Relaxed structures from a DFT study of SiClN(CH3)2 adsorbed on Si-terminated NiSi2(111)

They can include metastable forms and reference structures, such as a clean host or a free molecule. Learned potentials proposed many of the starting structures, and made any amorphous part.

A slab (C2ClH6NNi36Si73), relaxed in rev-vdW-DF2 with the first 54 atoms held:
119
Lattice="11.5344 0 0 -5.7672 9.9891 0 0 0 27.5" pbc="T T F"
Si 0 2.22 6
Si 3.845 2.22 6
Si 7.69 2.22 6
Si -1.922 5.55 6
Si 1.922 5.55 6
Si 5.767 5.55 6
Si -3.845 8.879 6
Si 0 8.879 6
Si 3.845 8.879 6
Ni 1.922 1.11 6.785
Ni 5.767 1.11 6.785
Ni 9.612 1.11 6.785
Ni 0 4.44 6.785
Ni 3.845 4.44 6.785
Ni 7.69 4.44 6.785
Ni -1.922 7.769 6.785
Ni 1.922 7.769 6.785
Ni 5.767 7.769 6.785
Si 0 0 7.57
Si 3.845 0 7.57
Si 7.69 0 7.57
Si -1.922 3.33 7.57
Si 1.922 3.33 7.57
Si 5.767 3.33 7.57
Si -3.845 6.659 7.57
Si 0 6.659 7.57
Si 3.845 6.659 7.57
Si 1.922 1.11 9.139
Si 5.767 1.11 9.139
Si 9.612 1.11 9.139
Si 0 4.44 9.139
Si 3.845 4.44 9.139
Si 7.69 4.44 9.139
Si -1.922 7.769 9.139
Si 1.922 7.769 9.139
Si 5.767 7.769 9.139
Ni 0 0 9.924
Ni 3.845 0 9.924
Ni 7.69 0 9.924
Ni -1.922 3.33 9.924
Ni 1.922 3.33 9.924
Ni 5.767 3.33 9.924
Ni -3.845 6.659 9.924
Ni 0 6.659 9.924
Ni 3.845 6.659 9.924
Si 0 2.22 10.709
Si 3.845 2.22 10.709
Si 7.69 2.22 10.709
Si -1.922 5.55 10.709
Si 1.922 5.55 10.709
Si 5.767 5.55 10.709
Si -3.845 8.879 10.709
Si 0 8.879 10.709
Si 3.845 8.879 10.709
Si -1.901 3.318 12.272
Si 1.957 3.321 12.273
Si 5.808 3.321 12.277
Si -3.817 6.629 12.277
Si 0.033 6.641 12.276
Si 3.876 6.642 12.272
Si -5.742 9.964 12.273
Si -1.886 9.968 12.281
Si 1.955 9.97 12.276
Ni 0.014 2.212 13.041
Ni 3.899 2.22 13.056
Ni 7.724 2.2 13.072
Ni -1.887 5.53 13.072
Ni 1.96 5.532 13.061
Ni 5.794 5.534 13.086
Ni -3.817 8.832 13.056
Ni 0.036 8.858 13.054
Ni 3.878 8.856 13.061
Si 1.957 1.09 13.689
Si 5.808 1.084 13.862
Si 9.648 1.086 13.855
Si 0.039 4.421 13.855
Si 3.876 4.427 13.879
Si 7.725 4.42 13.861
Si -1.879 7.748 13.862
Si 1.957 7.749 13.859
Si 5.794 7.749 13.88
Si 0.061 2.185 15.417
Si 3.916 2.222 15.45
Si 1.975 5.545 15.447
Si -3.811 8.817 15.45
Si 0.073 8.838 15.44
Si 3.875 8.836 15.446
Si 7.754 2.179 15.456
Si -1.855 5.515 15.456
Si 5.811 5.525 15.47
Ni 2.015 1.057 15.911
Ni 5.816 1.07 16.175
Ni 9.686 1.067 16.162
Ni 0.075 4.398 16.162
Ni 3.884 4.415 16.204
Ni 7.751 4.405 16.16
Ni -1.863 7.748 16.175
Ni 1.967 7.744 16.177
Ni 5.809 7.749 16.205
Si -1.853 3.29 16.915
Si 5.83 3.303 16.896
Si -3.79 6.62 16.896
Si 0.05 6.62 16.911
Si 3.884 6.637 16.925
Si -1.904 9.979 16.875
Si 1.982 9.967 16.91
Si 1.972 3.252 16.97
Si -5.675 9.986 16.97
Si 1.591 1.302 18.314
N 3.2 0.375 18.726
H 4.314 2.178 18.974
H -3.566 8.494 18.977
C 4.159 1.223 19.494
C -2.82 9.11 19.496
H 5.125 0.702 19.572
H -1.884 8.538 19.578
Cl 0.867 1.721 20.266
H 3.749 1.415 20.495
H -3.194 9.37 20.497

A slab (C2ClH6NNi36Si73), relaxed in rev-vdW-DF2 with the first 54 atoms held:
119
Lattice="11.5344 0 0 -5.7672 9.9891 0 0 0 27.5" pbc="T T F"
Si 0 2.22 6
Si 3.845 2.22 6
Si 7.69 2.22 6
Si -1.922 5.55 6
Si 1.922 5.55 6
Si 5.767 5.55 6
Si -3.845 8.879 6
Si 0 8.879 6
Si 3.845 8.879 6
Ni 1.922 1.11 6.785
Ni 5.767 1.11 6.785
Ni 9.612 1.11 6.785
Ni 0 4.44 6.785
Ni 3.845 4.44 6.785
Ni 7.69 4.44 6.785
Ni -1.922 7.769 6.785
Ni 1.922 7.769 6.785
Ni 5.767 7.769 6.785
Si 0 0 7.57
Si 3.845 0 7.57
Si 7.69 0 7.57
Si -1.922 3.33 7.57
Si 1.922 3.33 7.57
Si 5.767 3.33 7.57
Si -3.845 6.659 7.57
Si 0 6.659 7.57
Si 3.845 6.659 7.57
Si 1.922 1.11 9.139
Si 5.767 1.11 9.139
Si 9.612 1.11 9.139
Si 0 4.44 9.139
Si 3.845 4.44 9.139
Si 7.69 4.44 9.139
Si -1.922 7.769 9.139
Si 1.922 7.769 9.139
Si 5.767 7.769 9.139
Ni 0 0 9.924
Ni 3.845 0 9.924
Ni 7.69 0 9.924
Ni -1.922 3.33 9.924
Ni 1.922 3.33 9.924
Ni 5.767 3.33 9.924
Ni -3.845 6.659 9.924
Ni 0 6.659 9.924
Ni 3.845 6.659 9.924
Si 0 2.22 10.709
Si 3.845 2.22 10.709
Si 7.69 2.22 10.709
Si -1.922 5.55 10.709
Si 1.922 5.55 10.709
Si 5.767 5.55 10.709
Si -3.845 8.879 10.709
Si 0 8.879 10.709
Si 3.845 8.879 10.709
Si -1.891 3.299 12.273
Si 1.962 3.314 12.28
Si 5.796 3.309 12.279
Si -3.824 6.647 12.272
Si 0.038 6.645 12.275
Si 3.878 6.66 12.273
Si -5.739 9.969 12.276
Si -1.885 9.975 12.281
Si 1.973 9.961 12.274
Ni 0.031 2.195 13.048
Ni 7.73 2.182 13.046
Ni -1.896 5.527 13.049
Ni 1.966 5.549 13.049
Ni 5.789 5.541 13.045
Ni -3.818 8.86 13.049
Ni 0.055 8.858 13.05
Ni 3.882 2.202 13.068
Ni 3.892 8.864 13.132
Si 0.048 4.419 13.795
Si 7.706 4.407 13.775
Si -1.88 7.76 13.797
Si 1.953 1.085 13.851
Si 5.813 1.084 13.857
Si 9.652 1.105 13.915
Si 3.882 4.428 13.855
Si 1.961 7.749 13.912
Si 5.822 7.74 13.916
Si 0.064 2.19 15.441
Si 7.74 2.169 15.444
Si -1.892 5.505 15.406
Si 1.999 5.528 15.444
Si 5.802 5.525 15.444
Si -3.785 8.856 15.442
Si 0.072 8.862 15.443
Si 3.91 2.195 15.454
Si 3.905 8.854 15.527
Ni 7.691 4.378 16.025
Ni 0.075 4.42 16.06
Ni -1.848 7.749 16.063
Ni 1.981 1.081 16.155
Ni 5.824 1.069 16.164
Ni 9.677 1.114 16.245
Ni 3.893 4.416 16.163
Ni 5.856 7.731 16.245
Ni 1.963 7.73 16.25
Si 1.964 3.306 16.87
Si 5.825 3.302 16.905
Si -0.007 6.592 16.927
Si 3.909 6.617 16.933
Si -1.87 9.944 16.873
Si -5.692 9.97 16.918
Si 1.97 9.973 16.931
Si -1.871 3.435 16.984
Si -3.677 6.559 16.985
Si -2.253 5.296 18.502
N -0.585 6.258 18.795
H -1.591 8.118 19.049
H 0.526 4.461 19.052
C 0.412 5.438 19.54
H 1.386 5.954 19.536
C -0.802 7.532 19.54
H 0.13 8.119 19.54
Cl 8.653 4.929 20.47
H 0.072 5.298 20.575
H -1.097 7.305 20.574
